Relaxed point defects in Sr2HfO4 (P42/ncm)

Each is one defect in a periodic cell, named by the atoms that it adds and removes. Nearby atoms may have rearranged, and its site needn't be the most stable one. Unless it was free, the lattice is the bulk crystal's, which may come from another functional.

O in place of one Hf atom (Hf15O65Sr32, charge +1, atomic moments summing to 0.8 μB), loosely relaxed in r2SCAN:
112
Lattice="11.6418 0 0 0 11.6418 0 0 0 12.5753" pbc="T T T"
Hf 5.793 2.9 0.005
O 1.479 4.297 0.015
Hf 8.694 5.808 0.012
O 10.137 7.285 0.029
Hf 5.804 8.707 0.021
Hf 11.624 8.696 0.012
O 7.295 10.143 0.101
Hf 8.721 11.626 0.066
O 4.372 4.378 0.321
O 10.188 4.372 0.297
O 4.383 10.198 0.326
O 10.236 10.219 0.32
Sr 0.136 0.084 1.823
Sr 2.789 2.795 1.844
Sr 0.059 5.893 1.849
Sr 2.821 8.626 1.832
Sr 5.957 0.082 1.88
Sr 8.647 2.839 1.866
Sr 5.851 5.854 1.919
Sr 8.639 8.635 1.874
O 2.679 0.241 2.017
O 2.638 6.048 2.042
O 8.613 0.244 2.135
O 0.172 2.644 2.057
O 6.026 2.657 2.056
O 8.444 6.04 2.061
O 6.026 8.417 2.067
O 0.232 8.46 2.06
O 8.788 3.309 4.229
O 3.175 8.849 4.224
O 8.965 8.895 4.241
O 0.249 11.169 4.238
O 5.56 11.434 4.234
O 3.28 3.33 4.265
O 5.404 5.49 4.339
O 11.456 5.674 4.271
Sr 3.076 11.471 4.327
Sr 5.926 2.947 4.433
Sr 11.474 3.112 4.424
Sr 2.89 5.901 4.42
Sr 5.799 8.814 4.429
Sr 8.807 5.815 4.453
Sr 11.508 8.651 4.465
O 2.259 2.257 4.571
Sr 9.115 11.545 4.635
O 0.835 11.493 5.516
O 7.35 1.392 5.995
O 7.219 7.215 5.963
O 10.278 1.663 6.105
O 1.432 7.326 6.053
O 1.341 10.266 6.158
Hf 5.842 0 6.284
O 4.399 1.535 6.322
Hf 8.757 2.907 6.273
O 1.408 4.311 6.346
O 10.161 7.269 6.337
Hf 2.938 8.731 6.255
Hf 8.707 8.731 6.318
O 7.169 10.103 6.27
O 7.16 4.31 6.4
Hf 5.799 5.811 6.363
Hf 11.611 5.836 6.378
O 4.31 7.301 6.395
Hf 2.991 3.004 6.471
O 4.289 10.253 6.526
O 10.123 4.452 6.598
O 10.036 10.158 6.598
O 4.279 4.409 6.919
Sr 8.79 0.04 8.14
Sr 11.506 2.717 8.107
Sr 11.598 8.842 8.115
O 2.371 2.347 8.232
Sr 6.034 2.766 8.183
Sr 8.613 5.913 8.18
Sr 2.765 6.067 8.207
Sr 5.918 8.699 8.18
Sr 2.775 11.517 8.163
O 6.078 0.202 8.331
O 8.605 2.624 8.349
O 2.554 8.767 8.302
O 0.254 6.126 8.373
O 6.057 6.155 8.384
O 8.435 8.457 8.366
O 0.048 0.08 8.504
O 5.554 3.11 10.52
O 11.397 3.123 10.518
O 3.124 5.526 10.515
O 8.962 5.556 10.542
O 11.352 8.975 10.549
O 3.15 11.393 10.516
O 5.564 9.003 10.554
O 8.932 11.371 10.579
Sr 2.92 2.921 10.655
Sr 5.719 5.715 10.724
Sr 11.522 5.733 10.708
Sr 2.955 8.83 10.734
Sr 8.769 8.79 10.737
Sr 5.777 11.552 10.714
Sr 8.801 2.965 10.751
Sr 11.485 11.501 10.869
O 1.405 1.402 12.297
O 7.238 1.409 12.341
O 1.412 7.228 12.257
O 7.234 7.243 12.263
O 4.3 1.492 12.553
O 10.159 1.455 12.554
Hf 11.617 2.902 12.57
O 7.274 4.323 12.572
Hf 2.893 5.792 12.565
O 4.31 7.287 12.556
O 1.47 10.146 12.574
Hf 2.925 11.622 12.567

O in place of one Hf atom (Hf15O65Sr32, charge -1, atomic moments summing to 0.9 μB), loosely relaxed in r2SCAN:
112
Lattice="11.6418 0 0 0 11.6418 0 0 0 12.5753" pbc="T T T"
Hf 8.705 0 0.032
Hf 11.632 2.91 0.021
Hf 0 8.706 0.034
O 1.455 10.169 0.043
Hf 2.91 11.631 0.018
O 4.345 1.453 0.063
O 10.169 1.456 0.057
O 1.452 4.345 0.062
O 10.166 7.278 0.061
O 7.279 10.163 0.057
O 4.371 4.372 0.288
O 10.183 4.364 0.314
O 4.365 10.18 0.309
O 10.187 10.188 0.362
Sr 0.09 0.092 1.805
Sr 8.626 8.625 1.829
Sr 5.861 0.093 1.865
Sr 2.836 2.834 1.903
Sr 8.638 2.866 1.861
Sr 0.097 5.866 1.865
Sr 5.871 5.869 1.885
Sr 2.874 8.633 1.86
O 6.06 2.713 2.044
O 8.431 6.021 2.029
O 2.71 6.059 2.04
O 6.025 8.425 2.023
O 2.631 0.203 2.109
O 8.444 0.292 2.074
O 0.214 2.631 2.107
O 0.292 8.457 2.081
O 8.845 3.227 4.225
O 3.28 3.297 4.244
O 11.389 5.643 4.239
O 3.237 8.831 4.224
O 8.919 8.954 4.166
O 11.161 11.196 4.233
O 5.664 11.374 4.241
O 5.651 5.656 4.317
Sr 8.586 0 4.449
Sr 8.795 5.723 4.42
Sr 3.041 5.785 4.441
Sr 5.737 8.775 4.419
Sr 11.542 2.946 4.535
Sr 5.782 3.031 4.45
Sr 0.03 8.618 4.465
Sr 2.943 11.527 4.541
O 11.214 11.27 5.626
O 1.552 1.533 5.846
O 7.219 1.513 5.995
O 1.553 7.179 5.996
O 7.345 7.283 6.048
O 10.094 1.52 6.183
O 10.259 7.377 6.224
Hf 8.697 8.691 6.164
O 1.499 10.056 6.157
O 10.304 10.351 6.217
Hf 5.814 0.011 6.328
O 4.419 1.494 6.276
Hf 2.897 2.895 6.282
Hf 8.711 2.917 6.303
O 1.445 4.373 6.317
Hf 0.012 5.818 6.327
Hf 2.919 8.71 6.305
O 7.334 10.212 6.253
O 7.27 4.397 6.393
Hf 5.817 5.819 6.402
O 4.464 7.326 6.401
O 10.155 4.417 6.568
O 4.373 10.203 6.582
O 4.379 4.427 6.734
Sr 2.455 0.012 8.017
Sr 0.018 2.444 8.028
Sr 8.907 0.049 8.138
Sr 5.91 2.762 8.14
Sr 2.755 5.926 8.142
Sr 8.755 5.931 8.146
Sr 5.919 8.746 8.14
Sr 0.026 8.935 8.132
O 6.188 0.183 8.336
O 2.597 2.578 8.318
O 0.17 6.178 8.334
O 8.772 8.766 8.251
O 8.52 2.644 8.36
O 6.221 6.199 8.41
O 2.629 8.525 8.359
O 0.062 0.04 8.582
O 5.523 3.107 10.513
O 11.437 3.105 10.543
O 3.092 5.514 10.511
O 9.033 5.576 10.517
O 5.583 9.033 10.513
O 3.103 11.427 10.543
O 11.391 8.955 10.583
O 8.95 11.39 10.58
Sr 2.924 2.909 10.664
Sr 8.845 2.958 10.712
Sr 5.716 5.724 10.707
Sr 11.584 5.738 10.676
Sr 2.963 8.833 10.711
Sr 8.845 8.836 10.701
Sr 5.724 11.592 10.674
Sr 11.538 11.549 10.854
O 7.273 7.27 12.218
O 7.251 1.443 12.269
O 1.441 7.251 12.274
O 1.435 1.434 12.367
O 7.273 4.352 12.501
O 4.352 7.271 12.502
Hf 5.804 2.905 12.562
Hf 2.906 5.803 12.56
Hf 8.724 5.815 12.555
Hf 5.816 8.721 12.552

O in place of one Hf atom (Hf15O65Sr32, charge -3, atomic moments summing to 0.8 μB), loosely relaxed in r2SCAN:
112
Lattice="11.6418 0 0 0 11.6418 0 0 0 12.5753" pbc="T T T"
Hf 2.918 5.816 -0.001
Hf 8.74 5.831 0.003
O 10.234 7.225 0.026
Hf 5.833 8.74 0.001
O 7.225 10.233 0.015
O 10.159 10.161 0.221
O 10.158 4.334 0.312
O 4.333 10.155 0.299
O 4.348 4.347 0.352
Sr 0.079 0.056 1.686
Sr 2.809 2.804 1.839
Sr 5.917 5.916 1.845
Sr 5.879 0.07 1.901
Sr 8.68 2.811 1.867
Sr 0.076 5.893 1.901
Sr 2.813 8.683 1.868
Sr 8.689 8.692 1.919
O 2.667 0.239 1.991
O 8.503 0.237 2.034
O 6.101 2.639 2.031
O 0.253 2.651 1.994
O 2.643 6.104 2.033
O 8.487 6.09 2.044
O 0.245 8.53 2.029
O 6.087 8.496 2.045
O 11.497 11.521 3.924
O 9.03 3.135 4.199
O 3.189 3.163 4.157
O 5.561 5.568 4.151
O 11.368 5.801 4.231
O 3.145 9.015 4.207
O 5.692 11.39 4.24
O 8.941 8.948 4.298
Sr 5.758 2.983 4.417
Sr 2.989 5.747 4.417
Sr 8.867 5.811 4.443
Sr 11.573 2.429 4.493
Sr 5.824 8.872 4.451
Sr 11.591 9.05 4.54
Sr 2.552 11.539 4.482
Sr 9.032 11.586 4.53
O 7.321 7.275 5.93
O 7.299 1.497 5.987
O 1.546 7.251 6.016
O 1.582 1.519 6.078
O 4.442 1.53 6.242
Hf 2.929 2.931 6.214
Hf 8.76 2.951 6.243
O 1.469 4.389 6.187
O 7.279 4.411 6.157
Hf 0.026 5.835 6.247
Hf 5.845 5.844 6.193
O 4.47 7.332 6.161
Hf 5.835 0.032 6.269
Hf 2.951 8.753 6.259
O 10.199 10.235 6.322
O 10.141 1.571 6.419
O 10.257 7.352 6.433
O 1.543 10.107 6.411
O 7.306 10.215 6.418
O 4.381 4.434 6.471
Hf 8.725 8.723 6.471
O 10.168 4.464 6.559
O 4.415 10.217 6.587
O 9.977 9.973 7.745
Sr 2.735 0.113 7.973
Sr 0.111 2.792 7.982
Sr 8.642 0.309 8.101
Sr 5.837 2.926 8.104
Sr 2.902 5.823 8.11
Sr 8.593 5.775 8.141
Sr 0.302 8.612 8.11
Sr 5.777 8.602 8.14
O 6.067 0.373 8.333
O 2.791 2.834 8.313
O 8.389 2.905 8.344
O 5.959 5.946 8.29
O 0.361 6.026 8.329
O 8.158 8.16 8.412
O 2.904 8.374 8.352
O 0.361 0.414 8.646
O 5.558 3.19 10.535
O 11.388 3.189 10.486
O 3.191 5.562 10.539
O 8.997 5.576 10.54
O 11.395 8.892 10.507
O 5.576 8.99 10.538
O 3.191 11.395 10.475
O 8.895 11.406 10.51
Sr 8.796 8.806 10.601
Sr 2.982 2.987 10.672
Sr 8.812 3.025 10.699
Sr 11.586 5.746 10.66
Sr 5.756 5.755 10.687
Sr 3.027 8.811 10.7
Sr 5.756 11.587 10.653
Sr 11.467 11.472 10.816
O 1.454 1.452 12.209
O 7.288 1.493 12.245
O 1.49 7.286 12.245
O 7.316 7.316 12.253
O 4.379 1.444 12.545
O 10.187 1.439 12.517
Hf 11.639 2.918 12.532
O 1.442 10.186 12.498
Hf 2.919 11.637 12.518
Hf 8.689 0.005 12.565
Hf 5.818 2.919 12.573
O 1.446 4.376 12.551
O 7.249 4.405 12.566
O 4.405 7.248 12.569
Hf 0.006 8.691 12.561

O in place of one Hf atom (Hf15O65Sr32, charge -5, atomic moments summing to 0.9 μB), loosely relaxed in r2SCAN:
112
Lattice="11.6418 0 0 0 11.6418 0 0 0 12.5753" pbc="T T T"
Hf 2.95 0.007 0.01
O 10.172 1.535 0
O 1.538 4.339 0.004
O 7.331 4.348 0.026
Hf 2.935 5.827 0.014
O 4.358 7.314 0.007
Hf 0.015 8.722 0.006
O 1.518 10.16 0.133
O 10.209 10.207 0.199
O 4.431 4.417 0.341
O 10.252 4.44 0.326
O 4.419 10.235 0.349
Sr 0.088 0.127 1.667
Sr 2.858 2.843 1.847
Sr 8.686 2.849 1.839
Sr 5.966 5.949 1.828
Sr 5.932 0.067 1.913
Sr 0.093 5.914 1.912
Sr 2.812 8.647 1.859
Sr 8.706 8.694 1.877
O 2.774 0.333 2.035
O 8.517 0.252 1.988
O 6.08 2.603 1.995
O 0.265 2.718 2.021
O 2.676 6.085 2.046
O 8.539 6.139 1.981
O 0.122 8.47 2.043
O 6.123 8.504 1.997
O 11.622 11.577 3.883
O 3.179 3.224 4.15
O 5.647 5.582 4.146
O 8.726 3.183 4.18
O 11.394 5.757 4.216
O 8.672 8.822 4.23
O 3.049 8.977 4.164
O 5.916 11.387 4.251
Sr 5.874 2.99 4.394
Sr 3.02 5.746 4.422
Sr 8.87 5.883 4.421
Sr 6.023 8.841 4.448
Sr 0.075 2.453 4.506
Sr 2.552 11.484 4.47
Sr 8.906 11.605 4.47
Sr 11.459 9.179 4.575
O 7.423 7.103 6.024
O 7.441 1.335 6.108
O 1.72 1.45 6.053
O 1.644 7.115 6.058
O 4.574 7.457 6.103
O 9.932 10.271 6.102
O 4.622 1.693 6.156
Hf 2.99 2.932 6.207
Hf 8.74 2.941 6.246
O 1.343 4.252 6.188
Hf 0.009 5.82 6.23
Hf 5.837 5.853 6.222
Hf 2.933 8.741 6.202
Hf 5.846 0.01 6.332
O 10.265 1.731 6.265
O 7.088 4.251 6.299
O 4.218 4.599 6.437
O 10.312 7.411 6.356
O 1.422 9.985 6.362
O 10.03 4.572 6.466
O 7.059 9.988 6.518
O 4.216 10.37 6.46
Hf 8.727 8.755 6.551
Sr 2.484 0.063 7.988
Sr 9.445 0.137 7.982
Sr 0.163 2.756 8.022
Sr 5.877 2.849 8.11
Sr 8.564 5.683 8.136
Sr 2.861 5.859 8.109
Sr 0.194 8.672 8.073
Sr 5.634 8.664 8.149
O 2.831 2.835 8.306
O 8.503 2.934 8.337
O 0.304 6.003 8.327
O 5.846 5.969 8.309
O 2.938 8.415 8.323
O 5.811 0.341 8.352
O 9.537 9.354 8.402
O 7.954 7.99 8.514
O 0.187 0.444 8.663
O 5.572 3.237 10.524
O 11.47 3.24 10.527
O 9.015 5.472 10.521
O 3.149 5.59 10.547
O 0.095 8.971 10.542
O 5.474 9.039 10.546
O 3.066 11.359 10.54
O 9.036 11.55 10.515
Sr 8.849 8.899 10.616
Sr 5.689 11.581 10.639
Sr 8.876 2.93 10.66
Sr 2.977 2.98 10.67
Sr 5.715 5.766 10.667
Sr 11.59 5.756 10.658
Sr 2.904 8.813 10.69
Sr 11.634 11.542 10.822
O 7.258 1.456 12.2
O 7.244 7.251 12.184
O 1.461 1.459 12.282
O 1.447 7.237 12.333
O 10.159 7.337 12.418
Hf 8.727 0.031 12.512
O 4.357 1.502 12.474
Hf 5.843 2.924 12.545
Hf 8.752 5.842 12.513
Hf 5.834 8.755 12.54
O 7.319 10.179 12.488
Hf 0.023 2.96 12.564

Sr in place of one O atom (Hf16O63Sr33, charge +2), relaxed in r2SCAN:
112
Lattice="11.6418 0 0 0 11.6418 0 0 0 12.5753" pbc="T T T"
O 10.187 1.455 0.031
Hf 8.721 5.798 0.047
Hf 0.011 8.753 0.047
Hf 11.615 2.921 0.11
O 1.37 4.465 0.099
Hf 2.894 5.875 0.086
O 4.366 7.275 0.095
O 10.187 7.276 0.083
Hf 5.838 8.677 0.085
O 7.362 10.086 0.097
Hf 8.758 11.63 0.109
O 4.291 4.333 0.195
O 4.44 10.219 0.194
O 10.134 4.313 0.39
O 10.239 10.238 0.389
Sr 0.191 0.063 1.854
Sr 5.827 0.07 1.906
Sr 2.904 2.84 1.906
Sr 8.54 2.847 1.853
Sr 0.088 5.939 1.885
Sr 5.871 5.857 1.889
Sr 8.643 8.613 1.885
Sr 2.861 8.696 1.889
O 2.908 0.268 1.964
O 5.825 2.642 1.963
O 8.39 0.298 2.089
O 0.341 2.611 2.09
O 8.441 6.023 2.082
O 2.709 6.06 2.113
O 0.29 8.53 2.082
O 6.023 8.493 2.112
O 8.975 3.128 4.202
O 5.515 5.476 4.237
O 11.439 5.549 4.231
O 8.933 9.003 4.232
O 3.218 9.077 4.237
O 11.397 11.424 4.202
Sr 3.008 0.009 4.423
O 3.184 2.92 4.363
Sr 5.725 2.903 4.422
Sr 11.603 2.976 4.432
Sr 8.843 5.739 4.429
Sr 11.53 8.814 4.43
O 5.549 11.631 4.364
Sr 8.769 11.576 4.432
Sr 2.97 5.638 4.468
Sr 5.762 8.915 4.468
O 1.505 7.233 5.935
O 7.227 7.319 5.936
O 1.476 1.381 6.115
O 7.256 1.529 6.115
O 10.187 1.456 6.22
Hf 8.785 2.928 6.22
O 7.36 4.436 6.213
Hf 5.828 5.842 6.22
O 10.187 7.276 6.234
Hf 2.904 8.71 6.22
O 1.371 10.117 6.212
Hf 11.587 11.624 6.22
O 1.479 4.35 6.313
Hf 0.017 5.818 6.27
O 4.366 7.276 6.313
Hf 8.715 8.734 6.271
O 7.253 10.203 6.316
Hf 5.821 0.035 6.428
Hf 2.91 2.875 6.427
O 10.233 4.36 6.534
O 10.141 10.192 6.534
O 4.38 4.348 6.625
O 4.351 10.204 6.626
O 4.366 1.456 6.761
Sr 6.246 3.248 8.057
Sr 2.796 5.946 8.136
Sr 5.935 8.605 8.136
Sr 2.485 11.303 8.057
Sr 8.756 0.094 8.173
Sr 11.618 2.816 8.173
Sr 8.748 5.894 8.156
Sr 11.624 8.657 8.156
O 0.053 0.131 8.34
O 8.679 2.78 8.34
O 6.131 5.943 8.306
O 0.2 6.099 8.328
O 8.533 8.452 8.328
O 2.6 8.609 8.306
O 6.209 0.175 8.476
O 2.523 2.739 8.476
Sr 4.364 1.454 9.408
O 5.627 3.231 10.43
O 3.098 11.322 10.43
O 11.5 3.196 10.597
O 9.014 5.61 10.571
O 3.052 5.768 10.553
O 5.679 8.783 10.552
O 11.362 8.941 10.571
O 8.874 11.355 10.597
Sr 5.722 5.814 10.725
Sr 11.563 5.833 10.744
Sr 3.009 8.737 10.725
Sr 8.813 8.719 10.744
Sr 8.85 3.009 10.766
Sr 2.544 3.33 10.82
Sr 6.189 11.222 10.818
Sr 11.526 11.544 10.766
O 7.237 1.427 12.294
O 1.494 1.483 12.295
O 7.263 7.222 12.352
O 1.468 7.33 12.354
Hf 2.964 0.022 12.482
Hf 5.767 2.888 12.482
O 7.247 4.325 12.563
O 1.485 10.226 12.565

Sr in place of one O atom (Hf16O63Sr33, charge +4), relaxed in r2SCAN:
112
Lattice="11.6418 0 0 0 11.6418 0 0 0 12.5753" pbc="T T T"
Hf 5.83 2.897 0.035
Hf 2.897 5.83 0.035
Hf 2.931 0.005 0.062
O 10.195 1.465 0.066
Hf 0.005 2.931 0.061
O 7.394 4.227 0.112
Hf 8.721 5.756 0.079
O 4.227 7.394 0.113
Hf 5.756 8.721 0.079
O 1.465 10.195 0.066
O 4.418 4.418 0.346
O 10.256 4.428 0.251
O 4.428 10.256 0.252
Sr 0.047 0.047 1.842
Sr 5.953 0.051 1.821
Sr 8.689 2.728 1.84
Sr 2.82 2.82 1.842
Sr 0.051 5.953 1.821
Sr 2.727 8.688 1.84
O 8.595 0.019 1.934
Sr 5.909 5.909 1.851
O 0.019 8.595 1.933
Sr 8.753 8.753 1.856
O 2.664 0.225 2.072
O 6.1 2.575 2.065
O 0.224 2.664 2.072
O 2.574 6.1 2.065
O 8.652 6.16 2.065
O 6.16 8.651 2.065
O 3.017 3.017 4.231
O 9.109 2.963 4.215
O 5.564 5.564 4.173
O 11.419 5.703 4.211
O 2.964 9.108 4.215
O 5.703 11.419 4.21
Sr 11.614 8.688 4.347
O 9.091 9.091 4.347
O 11.358 11.358 4.285
Sr 8.688 11.613 4.347
Sr 5.709 2.99 4.396
Sr 11.641 3.05 4.399
Sr 2.99 5.709 4.396
Sr 8.853 5.791 4.408
Sr 5.791 8.853 4.408
Sr 3.05 11.641 4.398
O 7.283 1.509 6.002
O 1.509 7.283 6.002
O 7.333 7.332 5.974
O 7.338 4.432 6.097
O 4.432 7.338 6.097
Hf 5.833 0.03 6.23
O 4.355 1.454 6.198
Hf 8.755 2.973 6.215
O 1.454 4.355 6.198
Hf 0.03 5.833 6.23
Hf 5.842 5.842 6.178
Hf 2.974 8.755 6.215
Hf 11.609 11.609 6.168
O 1.399 1.4 6.264
Hf 2.914 2.914 6.28
Hf 8.763 8.763 6.339
O 10.286 7.367 6.351
O 7.367 10.285 6.351
O 4.37 4.37 6.467
O 10.2 4.415 6.488
O 4.415 10.2 6.488
O 10.231 1.447 6.556
O 1.448 10.231 6.556
O 10.276 10.276 7.078
Sr 8.364 0.459 8.041
Sr 0.458 8.364 8.04
Sr 3.136 0.122 8.113
Sr 0.12 3.135 8.113
Sr 8.598 5.767 8.111
Sr 5.766 8.597 8.112
Sr 5.82 2.973 8.157
Sr 2.974 5.821 8.156
O 5.863 0.317 8.325
O 2.754 2.755 8.344
O 8.393 2.933 8.284
O 0.317 5.862 8.325
O 5.973 5.972 8.259
O 2.932 8.394 8.284
O 8.426 8.427 8.393
Sr 9.939 9.938 9.428
O 9.076 0.242 10.349
O 0.243 9.077 10.349
O 11.468 2.987 10.521
O 8.787 5.664 10.54
O 5.665 8.788 10.541
O 2.987 11.467 10.521
O 5.603 3.166 10.565
O 3.166 5.601 10.564
Sr 8.786 2.933 10.701
Sr 5.682 5.683 10.714
Sr 11.566 5.68 10.741
Sr 2.934 8.785 10.702
Sr 5.679 11.567 10.741
Sr 2.995 2.993 10.756
Sr 8.156 8.156 10.765
Sr 0.193 0.193 10.921
O 7.223 1.361 12.272
O 1.361 7.223 12.271
O 1.485 1.485 12.398
O 10.061 7.382 12.357
Hf 11.623 8.736 12.442
O 7.382 10.061 12.358
O 10.276 10.276 12.386
Hf 8.736 11.623 12.442
O 7.047 7.047 12.463
O 4.349 1.475 12.574
O 1.475 4.349 12.572

Sr in place of one O atom (Hf16O63Sr33, charge +3, atomic moments summing to 0.3 μB), relaxed in r2SCAN:
112
Lattice="11.6418 0 0 0 11.6418 0 0 0 12.5753" pbc="T T T"
O 4.354 1.483 0.033
O 10.192 1.473 0.003
Hf 5.832 2.904 0.045
O 1.483 4.354 0.033
Hf 2.904 5.832 0.044
O 1.473 10.192 0.003
Hf 2.948 0.005 0.059
Hf 0.005 2.948 0.059
O 7.392 4.24 0.075
Hf 8.724 5.768 0.076
O 4.24 7.392 0.075
Hf 5.768 8.724 0.076
O 10.253 4.433 0.296
O 4.433 10.253 0.296
O 4.424 4.423 0.35
Sr 5.975 0.063 1.831
Sr 8.691 2.745 1.841
Sr 2.814 2.815 1.845
Sr 0.063 5.975 1.831
Sr 2.744 8.691 1.841
Sr 0.036 0.036 1.851
Sr 5.922 5.922 1.86
Sr 8.724 8.724 1.874
O 8.638 0.052 1.966
O 0.052 8.637 1.965
O 2.628 0.205 2.07
O 0.204 2.628 2.07
O 6.111 2.602 2.074
O 2.603 6.111 2.074
O 8.577 6.14 2.071
O 6.14 8.577 2.071
O 3.072 3.071 4.218
O 9.059 3.092 4.203
O 5.579 5.579 4.189
O 11.403 5.661 4.206
O 3.092 9.059 4.203
O 5.661 11.403 4.206
O 9.042 9.042 4.321
O 11.364 11.364 4.293
Sr 5.715 3.002 4.399
Sr 11.608 3.023 4.404
Sr 3.002 5.714 4.399
Sr 8.832 5.772 4.409
Sr 11.58 8.739 4.388
Sr 5.773 8.832 4.41
Sr 3.023 11.608 4.404
Sr 8.739 11.58 4.388
O 7.271 1.501 5.973
O 1.501 7.271 5.973
O 7.314 7.314 6.012
O 7.316 4.422 6.144
O 4.422 7.315 6.144
Hf 5.808 0.023 6.225
O 1.415 1.415 6.179
O 4.339 1.446 6.192
Hf 8.743 2.973 6.208
O 1.447 4.339 6.192
Hf 0.024 5.808 6.225
Hf 5.838 5.838 6.205
Hf 2.974 8.743 6.208
Hf 11.617 11.617 6.211
Hf 2.911 2.911 6.264
O 10.255 7.324 6.343
Hf 8.753 8.753 6.332
O 7.325 10.256 6.343
O 10.184 1.445 6.421
O 1.445 10.184 6.421
O 4.369 4.369 6.488
O 10.2 4.394 6.522
O 4.395 10.199 6.522
O 10.22 10.22 6.884
Sr 8.354 0.449 8.014
Sr 0.45 8.354 8.014
Sr 3.05 0.117 8.125
Sr 0.118 3.05 8.125
Sr 8.611 5.795 8.121
Sr 5.796 8.611 8.121
Sr 5.815 2.96 8.155
Sr 2.96 5.815 8.155
O 5.879 0.34 8.31
O 2.75 2.749 8.336
O 8.403 2.898 8.286
O 0.339 5.88 8.31
O 5.984 5.984 8.288
O 2.899 8.403 8.286
O 8.481 8.481 8.408
Sr 10.064 10.064 9.312
O 8.873 0.141 10.365
O 0.141 8.873 10.365
O 11.453 3.066 10.54
O 8.854 5.701 10.546
O 5.701 8.854 10.546
O 3.067 11.453 10.54
O 5.602 3.16 10.568
O 3.161 5.602 10.568
Sr 8.782 2.934 10.702
Sr 5.702 5.701 10.721
Sr 11.572 5.727 10.718
Sr 2.933 8.783 10.702
Sr 5.728 11.572 10.718
Sr 3.004 3.004 10.751
Sr 8.279 8.28 10.803
Sr 0.22 0.219 10.909
O 7.225 1.373 12.321
O 1.373 7.225 12.321
O 1.51 1.51 12.378
O 7.079 7.079 12.423
O 10.277 10.277 12.364
O 10.069 7.378 12.465
Hf 11.623 8.738 12.459
O 7.378 10.069 12.466
Hf 8.738 11.623 12.459

Sr in place of one Hf atom (Hf15O64Sr33, charge -2), loosely relaxed in r2SCAN:
112
Lattice="11.6418 0 0 0 11.6418 0 0 0 12.5753" pbc="T T T"
O 4.37 1.449 0.007
Hf 11.639 2.918 0.003
O 1.451 4.368 0.014
O 1.462 10.177 0.001
Hf 2.92 11.637 0.002
O 4.366 4.364 0.336
O 10.175 4.363 0.34
O 4.364 10.172 0.339
O 10.179 10.176 0.304
Sr 0.086 0.084 1.83
Sr 5.918 5.913 1.849
Sr 5.889 0.073 1.874
Sr 2.829 2.824 1.886
Sr 8.634 2.831 1.863
Sr 0.077 5.888 1.872
Sr 2.829 8.634 1.865
Sr 8.674 8.674 1.894
O 8.429 0.25 2.026
O 6.084 2.644 2.028
O 2.652 6.085 2.031
O 8.486 6.111 2.032
O 0.248 8.423 2.023
O 6.106 8.48 2.035
O 2.701 0.236 2.051
O 0.236 2.697 2.052
O 11.148 11.125 3.954
O 3.339 3.334 4.148
O 8.845 3.259 4.208
O 5.656 5.649 4.207
O 11.347 5.633 4.231
O 3.235 8.865 4.215
O 5.624 11.347 4.231
O 8.903 8.893 4.317
Sr 5.807 3.044 4.402
Sr 11.474 3.019 4.446
Sr 3.046 5.8 4.405
Sr 8.774 5.821 4.441
Sr 5.817 8.776 4.444
Sr 11.526 8.782 4.416
Sr 3.019 11.476 4.445
Sr 8.799 11.52 4.418
O 1.589 1.586 5.57
O 7.226 1.491 5.988
O 1.493 7.225 5.99
O 7.261 7.254 6.042
Hf 2.922 2.92 6.147
O 4.36 1.438 6.215
O 1.437 4.357 6.207
O 10.052 1.595 6.257
Hf 8.68 2.961 6.281
O 7.233 4.397 6.292
Hf 0 5.82 6.286
Hf 5.82 5.819 6.285
O 4.407 7.24 6.274
Hf 2.963 8.678 6.289
O 1.601 10.054 6.338
Sr -0.001 11.639 6.279
Hf 5.822 11.639 6.286
O 10.206 7.283 6.362
Hf 8.719 8.717 6.424
O 7.285 10.201 6.353
O 4.38 4.384 6.529
O 10.146 4.42 6.58
O 4.423 10.145 6.582
O 10.054 10.052 6.996
Sr 2.838 0.114 8.15
Sr 8.63 0.164 8.125
Sr 5.826 2.866 8.127
Sr 2.869 5.818 8.13
Sr 0.171 8.623 8.125
Sr 0.112 2.849 8.151
Sr 8.593 5.836 8.164
Sr 5.834 8.592 8.166
O 6.022 0.295 8.338
O 2.736 2.741 8.252
O 0.297 6.008 8.339
O 8.402 2.779 8.356
O 5.983 5.988 8.364
O 8.304 8.304 8.422
O 2.805 8.374 8.363
O 0.488 0.506 8.613
O 5.534 3.155 10.535
O 11.392 3.214 10.545
O 3.158 5.526 10.538
O 8.991 5.553 10.539
O 11.406 8.943 10.517
O 5.559 8.991 10.541
O 3.211 11.387 10.543
O 8.941 11.403 10.519
Sr 2.966 2.964 10.675
Sr 8.812 3.004 10.705
Sr 5.726 5.721 10.72
Sr 11.567 5.751 10.697
Sr 3.009 8.807 10.707
Sr 8.813 8.814 10.684
Sr 5.753 11.562 10.695
Sr 11.555 11.555 10.74
O 7.277 1.464 12.231
O 1.468 7.275 12.23
O 7.276 7.274 12.236
O 1.463 1.462 12.267
Hf 8.722 0.001 12.569
O 10.179 1.461 12.571
Hf 5.813 2.906 12.572
O 7.27 4.369 12.573
Hf 2.907 5.811 12.573
Hf 8.734 5.826 12.572
O 4.372 7.268 12.57
O 10.19 7.27 12.553
Hf 0.003 8.72 12.566
Hf 5.828 8.733 12.573
O 7.272 10.189 12.562
